Relaxed structures: amorphous SiO2/HfO2 with an oxide layer of 75% B and 25% Ac

Each slab has the added oxide between SiO2 below and HfO2 above. Learned potentials melted, quenched and relaxed it. DFT then relaxed only its middle, for up to 12 steps.

A slab (Ac2B6Hf24O108Si24), relaxed in r2SCAN:
164
Lattice="10.5 0 0 0 10.5 0 0 0 29" pbc="T T F"
O 6.88 1.986 5.374
O 9.453 3.037 5.364
O 0.9 5.006 5.468
O 8.8 5.603 5.589
O 7.811 8.13 5.609
O 8.746 0.333 5.747
O 3.539 5.602 5.766
O 6.226 5.941 5.868
O 4.389 0.881 6.027
Si 8.409 1.913 5.95
Si 9.922 4.499 5.984
O 1.839 7.519 5.978
O 4.967 3.49 6.073
Si 2.026 5.938 6.231
Si 7.684 6.596 6.211
Si 5.539 1.998 6.297
O 10.185 8.838 6.297
O 2.057 10.131 6.279
Si 4.941 5.082 6.384
Si 8.664 9.329 6.358
Si 1.22 8.806 6.721
Si 3.386 0.126 7.068
O 8.416 2.32 7.521
O 10.035 4.465 7.613
O 5.978 1.661 7.843
O 1.813 5.718 7.832
O 7.998 6.759 7.825
O 3.985 9.291 7.754
O 8.048 9.364 7.878
O 4.933 5.23 7.988
O 3.024 1.074 8.312
O 1.264 8.725 8.342
O 1.68 3.224 8.41
Si 0.859 4.606 8.527
O 5.887 7.891 8.537
Si 7.259 2.281 8.637
Si 7.469 8.053 8.677
Si 4.512 8.521 9.055
Si 2.842 2.36 9.228
O 6.713 3.7 9.262
Si 5.251 4.43 9.344
O 4.094 3.332 9.452
O 10.188 10.408 9.627
O 3.616 7.347 9.709
O 7.927 1.435 9.846
Si 0.756 9.181 9.81
O 0.537 4.904 10.075
O 4.583 9.794 10.075
O 7.672 8.283 10.234
Si 9.194 0.747 10.602
O 0.011 7.973 10.599
O 2.858 1.552 10.663
O 5.157 5.417 10.661
O 2.038 9.604 10.689
Si 3.366 10.495 10.927
Si 3.937 6.506 11.063
O 10.111 1.843 11.348
O 2.646 5.625 11.473
Si 1.123 5.071 11.589
Si 7.702 8.885 11.738
O 8.549 10.257 11.723
O 4.559 7.443 12.217
Si 10.215 7.643 12.188
O 1.1 3.662 12.387
O 0.172 6.096 12.392
O 8.541 7.639 12.45
O 4.07 10.384 12.381
O 6.35 9.045 12.534
Si 0.521 2.168 12.658
O 1.637 1.099 13.081
O 0.265 8.732 13.157
Si 4.795 8.95 13.337
Ac 6.518 6.155 13.507
O 9.997 1.983 13.928
O 3.166 8.897 13.93
Hf 3.302 0.806 14.224
O 4.039 2.591 14.23
O 3.047 6.609 14.357
O 8.787 3.888 14.609
O 4.611 4.845 14.58
O 5.454 7.886 14.573
O 5.066 10.233 14.598
B 2.541 7.879 14.66
B 9.044 2.523 14.752
B 4.928 3.442 14.791
B 3.367 5.457 14.978
Ac 0.085 9.946 15.183
O 6.086 3.067 15.338
O 1.625 8.217 15.538
O 8.442 1.713 15.645
O 7.653 5.749 15.624
B 8.331 4.572 15.707
O 2.224 0.947 15.872
O 2.645 4.892 15.929
O 7.668 9.017 16.238
Hf 5.636 9.107 16.245
Hf 7.025 2.208 17.044
O 8.434 4.062 16.981
O 5.842 0.559 17.223
O 5.867 7.138 17.334
O 0.16 0.385 17.46
O 0.532 3.498 17.52
O 0.639 6.666 17.501
B 8.078 8.754 17.517
Hf 1.737 1.684 17.722
O 6.039 3.908 17.739
Hf 1.811 5.106 17.72
O 4.206 8.975 17.685
Hf 7.199 5.663 17.828
O 8.448 7.473 17.88
O 3.032 3.262 18.2
O 8.134 9.729 18.446
O 8.421 2.026 18.659
O 2.908 0.596 18.815
O 3.427 5.773 18.763
Hf 4.672 7.37 18.937
Hf 4.766 0.189 19.015
Hf 9.689 3.601 19.023
Hf 9.669 0.239 19.143
Hf 4.618 3.896 19.14
Hf 10.067 7.033 19.071
O 8.642 5.37 19.198
O 5.877 5.663 19.544
O 0.45 1.944 19.59
O 5.51 2.036 19.552
O 0.653 5.276 19.613
O 0.182 8.94 19.566
O 5.691 8.98 19.692
O 4.559 0.222 21.243
O 9.808 0.219 21.239
O 4.558 3.719 21.244
O 9.807 3.715 21.235
O 4.558 7.219 21.242
O 9.806 7.218 21.235
O 1.839 0.218 21.434
O 7.088 0.224 21.438
O 1.838 3.721 21.431
O 7.087 3.722 21.437
O 1.837 7.219 21.435
O 7.087 7.223 21.443
Hf 0.723 1.969 21.716
Hf 5.972 1.972 21.727
Hf 0.725 5.468 21.717
Hf 5.975 5.472 21.727
Hf 0.725 8.969 21.719
Hf 5.976 8.973 21.726
Hf 3.311 0.219 22.826
Hf 8.562 0.221 22.826
Hf 3.309 3.719 22.826
Hf 8.563 3.719 22.824
Hf 3.311 7.218 22.827
Hf 8.565 7.219 22.827
O 2.166 1.972 23.242
O 4.608 1.969 23.203
O 9.861 1.97 23.196
O 2.166 5.469 23.248
O 4.609 5.471 23.202
O 9.861 5.467 23.192
O 2.167 8.97 23.249
O 4.609 8.969 23.199
O 9.861 8.964 23.195
O 7.417 1.973 23.251
O 7.419 5.47 23.253
O 7.419 8.975 23.253

A slab (Ac2B6Hf24O108Si24), relaxed in r2SCAN:
164
Lattice="10.5 0 0 0 10.5 0 0 0 29" pbc="T T F"
O 8.882 0.385 5.065
O 0.942 1.291 5.159
O 3.593 0.827 5.292
O 0.524 9.231 5.288
O 6.196 0.616 5.378
O 0.556 6.672 5.52
Si 10.387 0.167 5.645
O 2.601 3.229 5.801
Si 7.65 1.052 5.911
Si 2.325 1.642 5.901
O 7.774 2.646 5.858
O 9.667 4.363 6.017
O 2.803 8.039 6.024
Si 1.197 8.036 6.141
O 5.389 7.23 6.207
Si 4.857 0.524 6.276
O 7.023 5.058 6.281
Si 8.195 3.984 6.637
O 4.294 5.002 6.612
Si 0.125 5.529 6.586
Si 5.708 5.776 6.869
Si 4.173 8.086 6.885
Si 2.924 4.26 7.016
O 4.696 9.592 6.977
O 1.544 5.079 7.246
O 10.269 0.291 7.256
O 7.701 0.554 7.463
O 2.305 1.253 7.505
O 4.858 1.587 7.534
O 9.619 6.216 7.68
O 0.794 8.129 7.738
O 8.339 3.732 8.234
O 8.791 8.791 8.16
Si 8.999 10.402 8.166
Si 3.509 1.893 8.411
O 3.242 3.494 8.421
O 3.883 7.493 8.379
Si 9.894 7.629 8.416
O 5.988 5.991 8.457
Si 4.847 6.662 9.479
O 8.983 0.463 9.671
Si 8.982 3.906 9.713
O 3.659 1.15 9.801
O 0.083 3.661 9.853
O 10.062 7.573 10.009
O 6.37 1.065 10.168
O 8.673 5.368 10.342
O 4.312 5.399 10.39
O 5.293 7.839 10.543
Si 7.909 1.256 10.576
O 8.217 2.831 10.645
Si 4.897 1.223 10.842
Si 9.497 6.541 11.081
O 0.927 1.52 11.241
Si 0.94 3.094 11.156
O 2.364 3.876 11.237
O 4.763 2.771 11.384
Si 3.934 4.205 11.48
O 4.731 10.323 11.664
O 0.267 6.041 11.947
Si 4.84 8.706 11.857
O 8.194 0.68 12.086
O 8.449 7.217 12.146
O 3.409 8.123 12.364
O 0.093 3.563 12.544
O 4.281 4.763 12.966
O 5.909 8.493 13.065
B 7.709 1.35 13.216
Si 10.485 5.04 13.188
Ac 0.17 0.546 13.271
B 8.266 6.605 13.344
O 6.364 1.51 13.364
O 0.934 8.527 13.511
O 2.412 2.225 13.72
O 8.982 5.489 13.738
Si 2.528 8.552 13.661
O 2.839 10.181 13.793
O 8.612 1.734 14.103
B 6.223 7.907 14.242
B 4.604 4.791 14.318
O 7.438 7.129 14.296
Si 3.167 1.053 14.513
O 0.94 5.209 14.471
B 5.97 1.759 14.666
O 5.802 5.123 14.818
O 4.706 1.262 14.971
O 2.925 7.811 15.035
Hf 1.705 3.44 15.231
O 3.585 4.442 15.23
O 10.446 2.678 15.287
O 5.614 7.881 15.424
O 9.82 9.811 15.362
O 6.659 2.322 15.631
Ac 0.4 7.567 15.884
O 2.507 1.218 15.993
Hf 8.618 2.662 16.063
Hf 6.813 6.202 16.322
B 9.405 10.167 16.573
O 8.053 4.551 16.802
O 8.554 0.744 16.851
O 8.142 7.557 16.912
Hf 3.806 8.065 16.936
O 1.985 9.112 17.127
O 1.985 3.462 17.207
O 4.73 9.796 17.217
Hf 4.099 1.139 17.259
Hf 3.827 4.648 17.346
O 2.301 6.3 17.277
O 5.062 6.276 17.353
O 4.794 2.964 17.525
O 9.876 9.529 17.728
O 9.796 2.794 17.952
O 10.081 6.221 18.14
Hf 8.947 4.542 18.815
Hf 8.837 7.911 18.803
O 3.015 1.02 18.923
Hf 8.889 1.015 18.947
Hf 1.576 9.628 19.008
Hf 1.398 2.769 19.065
Hf 1.478 6.237 19.138
O 3.169 8.025 19.054
O 7.646 2.654 19.248
O 3.039 4.553 19.195
O 7.604 6.188 19.195
O 0.425 0.924 19.341
O 7.758 9.739 19.276
O 0.462 8.056 19.527
O 0.448 4.433 19.611
O 4.98 2.722 20.445
O 5.002 6.224 20.435
O 5.019 9.755 20.397
O 8.442 0.98 20.928
O 2.463 2.667 20.915
O 8.463 4.472 20.851
O 8.44 7.91 20.876
Hf 4.067 7.988 20.947
O 2.523 9.766 20.929
Hf 4.043 0.974 20.972
Hf 4.082 4.484 21.001
O 2.507 6.29 20.976
Hf 6.954 2.727 21.233
Hf 6.953 6.23 21.233
Hf 6.954 9.728 21.236
O 6.064 0.977 21.858
O 0.039 2.718 21.889
O 6.065 4.478 21.851
O 0.038 6.223 21.892
O 6.063 7.978 21.86
O 0.038 9.722 21.901
Hf 9.475 0.976 22.606
Hf 9.477 4.476 22.593
Hf 9.476 7.976 22.601
O 3.116 0.974 22.779
Hf 1.789 2.723 22.826
O 3.118 4.478 22.777
Hf 1.79 6.224 22.828
O 3.12 7.976 22.789
Hf 1.791 9.721 22.831
O 8.259 6.22 22.948
O 8.261 2.725 22.952
O 8.259 9.722 22.959
O 0.75 0.976 23.675
O 0.751 4.471 23.666
O 0.749 7.97 23.673

A slab (Ac2B6Hf24O108Si24), relaxed in r2SCAN:
164
Lattice="10.5 0 0 0 10.5 0 0 0 29" pbc="T T F"
O 8.595 2.858 5.295
O 0.786 3.398 5.471
O 10.207 0.818 5.559
O 5.875 2.416 5.616
O 2.65 5.409 5.633
O 3.262 2.797 5.769
O 3.583 8.041 5.843
O 1.741 9.798 5.835
Si 10.053 2.413 5.897
O 4.184 0.282 6.055
Si 7.246 3.088 6.196
Si 2.167 3.931 6.174
Si 4.482 1.883 6.3
O 9.866 8.601 6.253
O 5.073 6.066 6.407
Si 3.532 6.531 6.447
O 7.477 7.368 6.444
Si 3.209 9.513 6.43
Si 0.245 10.005 6.369
O 7.181 4.684 6.478
Si 6.567 6.095 6.981
Si 8.673 8.107 7.277
O 10.048 2.59 7.507
O 7.49 2.323 7.605
O 2.063 4.099 7.808
O 4.572 2.184 7.889
O 2.935 6.519 7.967
O 3.147 9.309 8.033
O 0.291 10.341 7.959
O 8.343 9.506 8.072
Si 8.811 2.454 8.527
O 8.938 7.068 8.546
O 6.499 6.269 8.602
Si 2.335 5.307 8.879
Si 9.527 10.202 8.969
O 8.992 1.151 9.449
Si 4.62 1.719 9.442
O 8.782 3.779 9.419
Si 3.663 9.432 9.531
O 4.774 0.102 9.551
Si 7.66 6.836 9.587
O 0.958 5.695 9.67
O 3.413 5.004 10.046
O 3.219 2.143 10.119
O 5.863 2.298 10.332
O 4.314 8.136 10.279
O 7.329 8.258 10.284
O 10.003 9.402 10.256
O 2.353 9.761 10.422
O 7.791 5.71 10.76
Si 8.524 4.268 10.918
Si 0.564 5.806 11.243
O 7.108 0.265 11.457
O 10.496 7.252 11.618
Si 6.681 1.835 11.674
Si 2.752 2.298 11.682
O 9.923 4.691 11.665
Si 3.384 5.076 11.677
Si 10.131 8.818 11.748
Si 7.238 9.152 11.661
O 7.885 3.019 11.77
O 1.219 2.567 11.913
Si 4.523 7.867 11.88
Si 2.369 9.921 12.028
O 1.877 5.53 12.143
O 3.655 3.585 12.231
O 4.385 6.272 12.161
O 3.104 0.824 12.364
O 5.946 8.455 12.378
O 8.665 8.94 12.421
O 0.849 9.594 12.528
O 3.33 8.721 12.676
O 5.894 1.978 13.06
Ac 0.024 3.042 13.903
B 5.405 1.263 14.176
O 5.866 10.486 14.314
O 9.787 0.69 14.673
O 1.882 0.776 14.843
O 9.276 7.365 14.808
O 4.528 1.85 15.017
O 2.164 3.719 15.019
O 7.553 8.908 14.974
O 10.463 5.231 15.116
B 10.38 6.579 15.073
B 7.938 7.561 15.075
O 1.116 7.184 15.282
O 7.036 6.612 15.414
B 6.262 9.657 15.41
B 0.546 0.668 15.46
Ac 2.687 9.005 15.478
O 3.771 6.399 15.555
O 5.255 8.712 15.867
Hf 2.903 2.224 16.108
Hf 2.118 5.452 16.05
O 0.512 2.01 16.16
Hf 8.881 10.054 16.222
O 0.462 10.01 16.318
Hf 5.479 6.659 16.62
O 6.698 10.394 16.602
O 3.848 4.047 17.114
O 3.644 0.443 17.346
O 8.88 8.457 17.396
O 8.874 1.036 17.656
O 9.444 4.026 17.665
O 3.748 8.022 17.664
O 1.79 6.016 17.922
Hf 10.479 2.354 18.039
O 6.368 5.157 17.967
Hf 5.216 9.54 17.959
O 2.001 2.511 18.095
O 6.26 7.748 18.167
Hf 4.755 4.169 18.823
O 0.785 0.532 19.03
O 6.609 2.842 19.048
Hf 8.088 4.43 18.98
O 1.124 8.708 19.028
Hf 2.599 7.336 19.096
Hf 8.029 8.081 19.084
Hf 2.834 0.952 19.193
B 0.298 9.75 19.198
Hf 7.676 1.192 19.288
O 6.785 9.921 19.269
O 4.069 5.938 19.634
O 8.77 6.229 19.57
O 4.062 2.474 19.711
O 9.192 2.6 19.739
O 9.479 9.625 19.687
O 3.993 9.767 19.661
O 2.73 0.869 21.343
O 7.981 0.874 21.337
O 2.727 4.372 21.34
O 7.975 4.374 21.338
O 2.729 7.872 21.343
O 7.978 7.866 21.34
O 0.006 0.867 21.539
O 5.258 0.869 21.53
O 0.004 4.369 21.543
O 5.254 4.369 21.531
O 0.006 7.862 21.542
O 5.256 7.869 21.532
Hf 4.14 2.618 21.822
Hf 9.392 2.618 21.825
Hf 4.14 6.119 21.82
Hf 9.39 6.115 21.83
Hf 4.139 9.619 21.825
Hf 9.393 9.616 21.824
Hf 1.477 0.866 22.928
Hf 6.727 0.869 22.92
Hf 1.478 4.366 22.929
Hf 6.724 4.368 22.922
Hf 1.478 7.865 22.93
Hf 6.725 7.867 22.922
O 2.77 2.617 23.294
O 5.577 2.618 23.348
O 8.018 2.62 23.293
O 2.773 6.119 23.297
O 5.578 6.119 23.346
O 8.019 6.117 23.302
O 2.771 9.621 23.3
O 5.579 9.619 23.348
O 8.019 9.621 23.291
O 0.329 2.617 23.355
O 0.331 6.116 23.361
O 0.329 9.614 23.353

A slab (Ac2B6Hf24O108Si24), relaxed in r2SCAN:
164
Lattice="10.5 0 0 0 10.5 0 0 0 29" pbc="T T F"
O 2.804 2.815 5.309
O 8.186 3.61 5.29
O 4.209 0.537 5.52
O 5.684 2.677 5.456
O 9.304 6.249 5.547
O 0.268 4.088 5.63
O 7.726 0.898 5.674
O 0.856 7.983 5.731
Si 4.201 2.12 5.882
Si 7.235 2.443 5.965
Si 9.264 4.665 5.963
O 3.549 8.567 6.04
O 8.827 8.846 5.973
O 6.186 9.282 5.952
Si 1.425 3.113 6.2
Si 9.853 7.605 6.283
Si 4.667 9.713 6.34
Si 7.643 9.903 6.366
O 0.707 1.694 6.594
Si 2.077 8.446 6.715
O 1.689 9.894 7.32
O 4.124 2.274 7.488
O 8.797 4.752 7.518
O 7.365 2.613 7.587
O 1.978 3.761 7.586
Si 0.971 0.713 7.877
O 2.145 7.383 7.948
O 10.065 7.369 7.909
O 4.688 10.034 7.929
O 7.71 10.076 7.976
Si 2.926 2.761 8.455
Si 7.881 3.848 8.505
O 10.11 0.345 8.64
O 1.993 1.491 8.885
Si 0.854 7.152 8.912
Si 8.773 10.143 9.237
O 6.751 4.824 9.262
Si 4.63 9.573 9.47
O 0.716 5.723 9.606
O 4.198 7.987 9.598
O 8.803 3.309 9.726
O 3.371 3.599 9.711
O 1.352 8.254 10.018
O 9.067 8.798 10.141
O 8.129 0.767 10.191
O 5.908 10.024 10.294
O 3.281 9.998 10.414
Si 2.89 8.368 10.524
Si 6.429 5.266 10.837
Si 6.792 0.66 11.05
O 5.951 2.061 11.157
Si 3.469 4.181 11.204
Si 0.667 5.561 11.234
Si 8.846 3.597 11.334
O 4.914 4.867 11.268
O 6.508 6.809 11.352
O 10.265 4.31 11.648
O 2.203 5.1 11.622
O 7.58 4.526 11.701
Si 9.63 8.379 11.696
O 10.48 6.932 11.76
O 2.995 7.692 11.95
O 3.55 2.823 12.134
O 10.479 9.617 12.208
O 8.835 2.323 12.29
Si 5.044 2.212 12.531
O 7.176 0.221 12.563
Ac 1.897 0.457 12.616
O 8.356 8.042 12.655
Si 6.855 7.462 12.824
O 4.711 0.647 12.943
O 5.851 8.69 13.191
B 3.058 7.84 13.322
O 5.651 2.89 13.813
Si 5.887 10.205 13.808
Hf 8.587 1.326 13.947
O 2.642 9.029 13.876
O 6.66 6.41 14.056
O 3.6 6.961 14.188
O 0.077 1.047 14.28
O 2.357 1.506 14.822
O 6.974 0.439 14.866
O 4.765 10.051 15.102
B 1.053 1.467 15.219
O 8.54 2.703 15.336
B 6.027 6.361 15.282
Hf 3.749 8.419 15.632
Ac 4.813 1.91 15.827
O 5.792 5.166 15.922
O 5.66 7.53 15.971
O 9.549 8.398 16.271
O 0.633 1.758 16.456
B 9.095 3.126 16.482
O 2.017 8.173 16.57
O 9.869 4.198 16.697
B 8.737 9.157 16.972
O 7.45 9.112 17.388
O 8.822 2.342 17.706
O 6.593 3.064 17.726
O 3.944 3.418 17.654
O 4.365 9.417 17.711
Hf 5.52 4.795 17.838
Hf 0.584 8.437 17.799
O 9.499 10.066 17.83
O 4.379 6.544 17.955
B 7.485 2.145 18.165
O 10.172 6.613 18.213
Hf 5.858 8.043 18.151
Hf 0.187 1.256 18.317
Hf 0.184 4.682 18.448
O 6.974 6.14 18.426
O 1.577 10.346 18.404
O 7.162 1.069 18.895
O 1.171 2.833 19.012
O 2.028 5.117 19.04
Hf 3.133 3.171 19.448
O 1.985 8.088 19.355
Hf 3.272 9.853 19.373
Hf 3.226 6.579 19.581
Hf 8.549 6.724 19.57
Hf 8.252 10.026 19.589
O 3.865 1.28 19.778
O 7.113 8.321 19.771
O 4.479 4.728 19.945
O 9.663 8.415 19.947
O 9.699 0.98 20.036
O 9.473 4.873 19.965
O 4.516 8.258 19.996
O 3.188 3.022 21.644
O 8.438 3.03 21.648
O 3.193 6.528 21.643
O 8.441 6.527 21.649
O 3.191 10.034 21.648
O 8.442 10.027 21.648
O 0.466 3.028 21.844
O 5.716 3.025 21.841
O 0.469 6.526 21.838
O 5.719 6.528 21.845
O 0.468 10.027 21.846
O 5.721 10.028 21.839
Hf 4.602 1.276 22.132
Hf 9.854 1.277 22.132
Hf 4.606 4.776 22.127
Hf 9.852 4.777 22.132
Hf 4.607 8.278 22.129
Hf 9.855 8.276 22.132
Hf 1.94 3.026 23.231
Hf 7.187 3.026 23.232
Hf 1.941 6.525 23.227
Hf 7.191 6.526 23.235
Hf 1.94 10.027 23.233
Hf 7.19 10.027 23.232
O 3.233 1.278 23.607
O 8.482 1.279 23.603
O 3.235 4.776 23.598
O 8.484 4.778 23.607
O 3.235 8.278 23.599
O 8.485 8.277 23.605
O 0.792 1.277 23.659
O 6.041 1.276 23.658
O 0.794 4.779 23.657
O 6.042 4.777 23.656
O 0.794 8.274 23.658
O 6.043 8.28 23.66

A slab (Ac2B6Hf24O108Si24), relaxed in r2SCAN:
164
Lattice="10.5 0 0 0 10.5 0 0 0 29" pbc="T T F"
O 7.322 1.73 5.324
O 6.641 9.567 5.404
O 9.236 10.458 5.433
O 0.609 8.67 5.549
O 7.77 4.581 5.642
O 7.495 7.1 5.59
O 1.306 0.767 5.793
Si 7.697 0.242 5.877
O 10.034 6.24 5.856
O 2.22 6.694 6.05
O 4.83 7.526 5.992
Si 6.352 8.117 6.136
Si 0.179 10.134 6.088
Si 7.357 3.101 6.231
Si 8.454 5.959 6.232
O 3.028 2.708 6.263
O 4.219 4.967 6.352
Si 0.727 7.261 6.35
Si 3.73 6.478 6.616
O 5.844 3.1 6.848
Si 1.938 1.7 6.965
Si 4.263 3.494 7.019
O 8.655 2.882 7.159
O 7.672 0.173 7.511
O 6.643 8.289 7.719
O 0.143 10.117 7.718
O 0.671 2.4 7.766
O 8.443 6.073 7.866
O 0.541 7.594 7.95
O 2.887 0.908 8.051
O 3.634 6.554 8.214
Si 9.725 2.888 8.347
Si 7.491 9.409 8.52
O 3.903 3.24 8.611
Si 0.024 8.908 8.798
O 10.012 4.357 8.982
O 8.919 8.855 9.072
Si 3.564 1.807 9.232
Si 8.913 5.496 9.297
O 9.263 1.877 9.526
O 4.983 1.235 9.728
Si 3.527 6.22 9.785
O 3.797 9.468 9.839
O 6.55 9.7 9.833
O 7.675 4.776 10.061
O 0.96 9.296 10.05
O 2.677 4.932 10.331
O 2.521 1.931 10.428
O 9.591 6.517 10.375
O 2.525 7.326 10.412
Si 5.146 10.262 10.355
Si 2.459 8.89 10.54
O 4.957 6.275 10.554
Si 9.213 1.598 11.137
O 8.854 0.138 11.625
Si 7.628 4.233 11.602
O 0.279 1.761 11.684
O 8.174 2.727 11.721
Si 1.824 2.147 11.854
Si 2.276 5.073 11.922
Si 9.831 6.279 11.985
O 4.913 10.356 11.975
O 6.111 4.458 12.128
Si 5.186 5.848 12.148
O 2.434 9.335 12.101
O 0.893 5.891 12.203
O 1.955 3.603 12.476
O 8.707 5.156 12.466
O 3.633 5.588 12.669
Si 3.529 10.344 12.819
O 2.655 1.204 12.886
O 9.451 7.529 12.917
O 5.969 6.891 13.052
Ac 10.307 9.801 13.286
O 9.87 1.45 14.199
O 3.765 9.815 14.298
Ac 7.711 6.923 14.667
O 2.006 8.135 14.967
B 2.72 9.457 15.175
O 1.73 0.016 15.336
B 9.93 2.03 15.338
O 9.043 9.018 15.549
O 7.072 4.296 15.582
O 9.028 2.882 15.948
O 9.171 5.329 15.999
O 5.125 5.515 16.097
B 2.609 7.759 16.128
B 8.388 4.166 16.173
B 5.956 4.498 16.342
B 1.014 0.422 16.396
O 0.375 1.668 16.385
O 3.364 8.934 16.432
O 2.602 6.751 17.003
O 7.999 7.318 17.507
Hf 9.273 9.084 17.47
O 0.709 10.189 17.516
O 5.703 3.772 17.555
O 8.206 4.048 17.723
O 8.588 0.56 17.794
O 3.15 3.946 17.838
O 0.095 7.502 17.837
O 5.654 0.596 17.894
O 3.093 0.656 17.855
Hf 4.158 5.773 17.921
O 5.219 7.613 17.941
O 0.242 4.078 17.994
Hf 9.47 2.38 18.06
Hf 9.468 5.803 18.051
Hf 4.382 9.493 18.14
Hf 4.198 2.265 18.299
Hf 6.823 7.481 19.245
Hf 7.1 0.464 19.311
Hf 1.709 4.075 19.333
O 2.836 9.073 19.342
O 8.019 9.138 19.253
Hf 1.628 0.388 19.352
Hf 6.887 4.027 19.351
Hf 1.451 7.529 19.355
O 8.023 5.768 19.55
O 2.739 5.891 19.451
O 0.263 1.999 19.609
O 8.046 2.322 19.559
O 5.467 5.627 19.629
O 2.767 2.271 19.71
O 5.507 2.384 19.809
O 0.239 5.809 19.812
O 5.586 9.323 19.817
O 0.333 9.28 19.857
O 6.672 0.499 21.44
O 1.421 3.997 21.447
O 6.67 4.002 21.44
O 1.423 7.503 21.446
O 6.671 7.498 21.438
O 1.423 0.499 21.451
O 4.144 0.503 21.633
O 9.397 0.5 21.64
O 4.14 4 21.632
O 9.395 4.001 21.64
O 4.145 7.5 21.64
O 9.393 7.503 21.635
Hf 0.012 2.251 21.932
Hf 5.26 2.252 21.919
Hf 5.258 5.75 21.922
Hf 0.008 5.753 21.925
Hf 0.013 9.25 21.931
Hf 5.261 9.252 21.92
Hf 2.679 0.499 23.032
Hf 7.924 0.499 23.026
Hf 2.674 3.998 23.03
Hf 7.921 4 23.026
Hf 2.674 7.5 23.031
Hf 7.921 7.5 23.025
O 1.38 2.251 23.408
O 3.824 2.25 23.449
O 6.628 2.253 23.393
O 1.377 5.754 23.398
O 6.624 5.751 23.397
O 9.067 5.753 23.45
O 1.382 9.249 23.406
O 3.825 9.253 23.449
O 6.629 9.251 23.394
O 9.069 2.25 23.453
O 3.819 5.746 23.451
O 9.07 9.248 23.453

A slab (Ac2B6Hf24O108Si24), relaxed in r2SCAN:
164
Lattice="10.5 0 0 0 10.5 0 0 0 29" pbc="T T F"
O 9.89 1.242 5.246
O 2.17 0.05 5.287
O 4.675 0.869 5.312
O 7.197 1.579 5.489
O 4.207 8.718 5.648
O 5.341 3.475 5.767
Si 0.76 0.581 5.939
Si 3.661 10.243 5.916
Si 5.706 1.906 6.032
O 4.379 6.017 6.026
O 2.787 3.875 6.128
Si 8.631 1.666 6.239
Si 4.265 4.461 6.481
Si 4.683 7.5 6.638
O 0.191 9.733 6.646
O 8.65 3.185 6.828
O 0.354 4.46 6.797
O 1.183 1.843 6.864
O 6.298 7.531 6.9
Si 1.56 3.396 7.076
O 8.454 5.859 7.203
Si 9.352 4.511 7.432
O 8.646 0.603 7.481
O 3.704 10.429 7.542
O 5.608 1.663 7.649
Si 7.62 7.162 7.787
O 8.622 8.437 7.784
Si 9.533 9.768 7.788
O 3.813 7.754 7.994
O 4.452 4.374 8.105
Si 4.726 0.668 8.572
O 2.054 3.38 8.621
O 9.582 4.357 9.028
Si 3.565 3.397 9.186
O 7.145 6.665 9.231
O 10.174 10.068 9.235
O 4.009 1.843 9.449
O 5.765 10.277 9.439
Si 3.82 7.994 9.593
O 3.303 9.439 9.995
O 9.872 2.076 10.255
Si 9.082 3.494 10.322
O 3.187 6.713 10.265
O 5.484 8.126 10.393
B 6.108 9.457 10.446
Si 10.466 0.584 10.482
O 7.453 3.185 10.524
O 3.442 4.084 10.63
Si 6.495 6.686 10.683
O 1.556 0.664 10.755
O 5.371 5.639 11.051
Si 3.752 5.527 11.237
O 7.024 9.644 11.39
Si 2.592 10.08 11.376
O 9.417 4.508 11.549
O 7.651 6.598 11.759
O 9.827 10.369 11.768
Si 6.892 2.851 12.069
O 2.004 8.784 12.059
O 3.733 0.364 12.189
O 7.778 1.535 12.436
O 5.377 2.369 12.424
Si 8.39 5.305 12.535
O 3.231 5.752 12.698
Si 7.346 0.022 12.786
O 7.229 4.21 12.89
O 0.358 7.348 13.014
Si 4.707 1.089 13.274
B 1.351 8.375 13.304
Si 10.038 10.421 13.391
O 5.927 0.008 13.53
O 9.043 5.989 13.8
O 8.481 9.885 13.763
O 10.331 1.414 13.859
O 0.752 9.558 13.928
O 0.426 3.698 13.952
B 9.973 7.031 13.999
Si 2.932 6.326 14.205
B 10.051 2.69 14.271
O 2.387 7.85 14.253
O 4.072 1.378 14.688
B 1.502 4.067 14.704
O 1.738 5.432 14.829
O 8.931 2.99 14.932
O 4.304 6.154 15.018
O 9.848 7.682 15.159
O 2.295 3.184 15.299
O 6.678 4.943 16.028
Ac 7.68 8.173 16.232
Hf 3.164 1.815 16.425
O 6.737 1.83 16.391
Hf 7.807 3.429 16.468
O 1.891 0.159 16.614
Hf 4.87 5.421 16.754
Ac 1.177 8.157 16.91
B 0.818 0.74 17.282
O 0.989 2.117 17.371
O 4.073 3.501 17.369
O 5.999 6.949 17.572
O 9.316 7.436 17.62
O 4.427 0.488 17.703
O 3.381 6.484 17.666
O 7.537 10.046 17.82
O 10.329 10.443 17.774
O 9.187 3.454 17.965
Hf 6.352 1.144 18.194
O 6.427 3.294 18.605
O 0.973 6.631 18.844
O 2.539 8.771 19.084
Hf 0.869 3.106 19.173
O 2.621 1.818 19.349
Hf 4.187 3.343 19.438
Hf 8.943 10.145 19.378
O 2.43 4.462 19.502
Hf 2.792 6.592 19.511
Hf 9.514 6.792 19.463
Hf 6.305 7.037 19.525
Hf 3.551 10.374 19.491
O 7.825 1.377 19.627
O 7.729 5.535 19.579
O 7.819 8.267 19.641
Hf 8.198 3.505 19.672
O 4.898 5.295 19.926
O 5.069 1.484 20
O 10.337 1.68 20.029
O 10.161 4.728 20.01
O 4.999 8.572 20.012
O 10.251 8.657 20.06
O 3.726 3.311 21.637
O 8.977 3.305 21.633
O 3.719 6.82 21.641
O 8.97 6.815 21.634
O 3.716 10.318 21.638
O 8.967 10.315 21.631
O 1.004 3.312 21.825
O 6.253 3.313 21.825
O 0.997 6.814 21.832
O 6.245 6.815 21.835
O 0.995 10.316 21.832
O 6.244 10.314 21.834
Hf 5.132 1.565 22.12
Hf 10.382 1.564 22.117
Hf 5.136 5.062 22.122
Hf 10.388 5.06 22.116
Hf 5.13 8.566 22.126
Hf 10.382 8.565 22.118
Hf 2.469 3.312 23.219
Hf 7.721 3.31 23.216
Hf 2.467 6.815 23.223
Hf 7.72 6.812 23.219
Hf 2.465 10.316 23.222
Hf 7.718 10.313 23.218
O 1.318 1.568 23.647
O 3.76 1.565 23.595
O 6.57 1.566 23.646
O 9.011 1.559 23.591
O 1.324 5.062 23.645
O 3.764 5.064 23.59
O 6.576 5.061 23.646
O 9.015 5.059 23.584
O 1.318 8.565 23.645
O 3.759 8.57 23.598
O 6.571 8.564 23.648
O 9.011 8.565 23.589
